Relaxed structures: P3121 GeO2(10-11) on I4/mmm Li2CN2(101)

1 cell of GeO2(10-11) on 2 of Li2CN2(101), with [1-210] along [11-1]; the film is strained by +2.8% and −4.2% in the plane and +0.7% along its normal. The learned potential PET-MAD placed the film on the substrate, for up to three pairs of terminations. DFT then relaxed up to 6 Å on each side of the interface, with the rest of the substrate held and the rest of the film rigid, and the same atoms of each slab alone.

The interface (12 C, 18 Ge, 24 Li, 24 N and 36 O atoms), relaxed in r2SCAN+rVV10:
114
Lattice="-1.8176 4.7268 0 -5.4528 -4.7268 0 0 0 53.76" pbc="T T F"
Li -3.635 -0.451 7.06
Li -1.818 4.276 7.06
N -5.45 -1.202 7.352
N -1.815 -1.202 7.352
C -5.452 -2.347 7.778
C -3.634 2.38 7.778
N -5.453 -3.498 8.212
N -3.635 1.228 8.212
Li -5.452 0.399 8.614
Li -1.817 0.399 8.614
Li -5.455 -3.586 10.274
Li -3.638 1.141 10.274
N -5.454 0.27 10.666
N -1.819 0.27 10.666
C -5.454 -0.865 11.126
C -1.819 -0.865 11.126
N -5.453 -2 11.587
N -3.635 2.726 11.587
Li -3.635 -2.879 11.953
Li -1.818 1.848 11.953
Li -5.453 -2.18 13.631
Li -3.635 2.547 13.631
N -3.635 -3.058 13.996
N -1.818 1.669 13.996
C -5.453 0.533 14.47
C -1.818 0.533 14.47
N -5.453 -0.602 14.943
N -1.818 -0.603 14.943
Li -3.635 -1.481 15.308
Li -1.818 3.246 15.308
Li -5.453 -0.782 16.986
Li -1.818 -0.782 16.986
N -3.635 -1.66 17.352
N -1.818 3.067 17.352
C -3.635 -2.796 17.825
C -1.818 1.931 17.825
N -5.453 0.795 18.298
N -1.818 0.795 18.298
Li -3.635 -0.083 18.664
Li -1.818 4.644 18.664
Li -5.453 0.616 20.342
Li -1.818 0.616 20.342
N -3.637 -0.245 20.726
N -1.819 4.458 20.696
C -3.664 -1.387 21.179
C -1.794 3.327 21.171
N -3.688 -2.529 21.631
N -1.775 2.197 21.652
Li -5.442 -3.449 22.018
Li -3.659 1.376 22.02
Li -1.801 2.027 23.642
Li -3.715 -2.61 23.712
N -3.601 1.371 24.048
N -5.508 -3.667 24.089
C -3.688 0.191 24.43
N -3.768 -0.967 24.785
C -0.406 0.42 25.042
Li -3.856 2.84 25.434
N -0.804 -0.336 25.96
Li -4.279 -1.805 26.53
O -4.455 2.204 27.001
O -5.088 -0.487 27.711
Ge -1.021 0.135 27.709
O -5.583 -3.06 27.879
Ge -4.195 1.003 28.141
O -2.568 0.403 28.421
O -2.199 3.563 28.695
Ge -5.963 -1.581 28.764
O -4.824 1.432 29.723
O -5.372 -1.453 30.384
O -0.847 0.788 31.105
Ge -4.229 1.421 31.351
O -3.146 2.773 31.634
Ge -5.396 -2.574 31.718
O -3.443 -0.051 31.859
Ge -1.734 -0.33 32.109
O -3.854 -3.127 32.315
O -6.104 -1.732 33.065
O -1.295 0.075 33.761
O -4.045 2.327 34.539
Ge -5.611 -1.747 34.743
O -4.55 -0.384 35.018
Ge -1.335 -1.016 35.122
O -4.85 -3.22 35.286
Ge -4.958 1.226 35.532
O -1.603 3.155 35.695
O -2.053 -0.227 36.495
O -4.514 1.58 37.191
O -5.447 -0.895 37.969
Ge -1.559 -0.242 38.173
O -0.499 1.121 38.448
Ge -4.554 0.489 38.552
O -2.617 3.011 38.716
Ge -6.359 -1.996 38.962
O -3.005 -0.067 39.125
O -5.272 1.278 39.925
O -5.916 -1.642 40.621
O -1.395 0.61 41.399
Ge -4.734 1.316 41.57
O -3.76 2.727 41.762
Ge -6.081 -2.687 41.996
O -4.013 -0.12 42.224
Ge -2.287 -0.448 42.486
O -4.417 -3.216 42.636
O -1.405 2.937 43.234
O -1.71 0.094 44.022
O -2.698 -2.224 44.49
Ge -3.997 -3.314 44.575
Ge -6.465 -1.586 44.949
O -5.379 -0.207 44.877
O -5.433 -2.909 45.431
Ge -2.117 -0.83 45.545
O -2.336 3.277 46.003
O -3.091 -0.151 46.681

The strained slab of P3121 GeO2(10-11) alone (18 Ge and 36 O atoms), relaxed in r2SCAN+rVV10:
54
Lattice="-1.8176 4.7268 0 -5.4528 -4.7268 0 0 0 33.6" pbc="T T F"
O -3.772 2.346 7.102
O -4.99 -0.36 7.598
Ge -4.115 1.11 8.115
O -5.724 -3.061 8.184
Ge -5.806 -1.383 8.682
O -2.068 3.642 8.917
Ge -1.091 0.393 8.998
O -2.776 0.3 9.124
O -5.042 1.451 9.668
O -5.264 -1.311 10.369
O -0.867 0.82 10.977
Ge -4.312 1.434 11.224
O -3.241 2.827 11.504
Ge -5.353 -2.475 11.621
O -3.501 0.067 11.952
Ge -1.82 -0.309 12.056
O -3.895 -3.132 12.284
O -6.121 -1.719 12.981
O -1.312 0.089 13.677
O -4.062 2.341 14.455
Ge -5.628 -1.734 14.659
O -4.568 -0.37 14.933
Ge -1.353 -1.002 15.037
O -4.868 -3.207 15.202
Ge -4.975 1.24 15.447
O -1.621 3.168 15.61
O -2.07 -0.213 16.411
O -4.531 1.594 17.107
O -5.464 -0.881 17.884
Ge -1.577 -0.228 18.089
O -0.516 1.135 18.363
Ge -4.572 0.503 18.468
O -2.634 3.025 18.632
Ge -6.377 -1.982 18.877
O -3.022 -0.053 19.04
O -5.289 1.292 19.84
O -5.933 -1.628 20.537
O -1.413 0.624 21.314
Ge -4.751 1.33 21.485
O -3.778 2.74 21.677
Ge -6.099 -2.673 21.912
O -4.031 -0.106 22.139
Ge -2.305 -0.434 22.402
O -4.435 -3.203 22.552
O -1.423 2.951 23.149
O -1.727 0.108 23.938
O -2.715 -2.21 24.406
Ge -4.014 -3.3 24.491
O -5.396 -0.193 24.793
Ge -6.482 -1.572 24.864
O -5.45 -2.895 25.346
Ge -2.134 -0.816 25.461
O -2.353 3.291 25.919
O -3.108 -0.138 26.597
